Relaxed surfaces of Pd2S3 (Pmmn)

Miller indices refer to the conventional cell with roughly a = 5.8 Å, b = 5.9 Å, c = 5.9 Å. A slab's termination, or an adsorbate's site, needn't be the most stable one. Unless it was free, the lattice is the bulk crystal's, which may come from another functional.

A (001) slab (12 Pd and 18 S atoms), relaxed in r2SCAN+rVV10:
30
Lattice="5.8513 0 0 0 6.2284 0 0 0 29.0213" pbc="T T F"
S 3.333 1.557 7.124
S 5.444 1.557 7.124
S 4.388 4.671 7.722
Pd 2.929 0 8.806
Pd 5.848 0 8.806
Pd 2.929 3.114 8.806
Pd 5.848 3.114 8.806
S 1.463 1.557 9.873
S 0.405 4.671 10.487
S 2.52 4.671 10.487
S 3.332 1.557 12.827
S 5.445 1.557 12.827
S 4.388 4.671 13.443
Pd 0 0 14.511
Pd 2.926 0 14.511
Pd 0 3.114 14.511
Pd 2.926 3.114 14.511
S 1.463 1.557 15.578
S 0.406 4.671 16.194
S 2.519 4.671 16.194
S 3.331 1.557 18.534
S 5.446 1.557 18.534
S 4.388 4.671 19.148
Pd 0.004 0 20.215
Pd 2.922 0 20.215
Pd 0.004 3.114 20.215
Pd 2.922 3.114 20.215
S 1.463 1.557 21.299
S 0.407 4.671 21.897
S 2.519 4.671 21.897
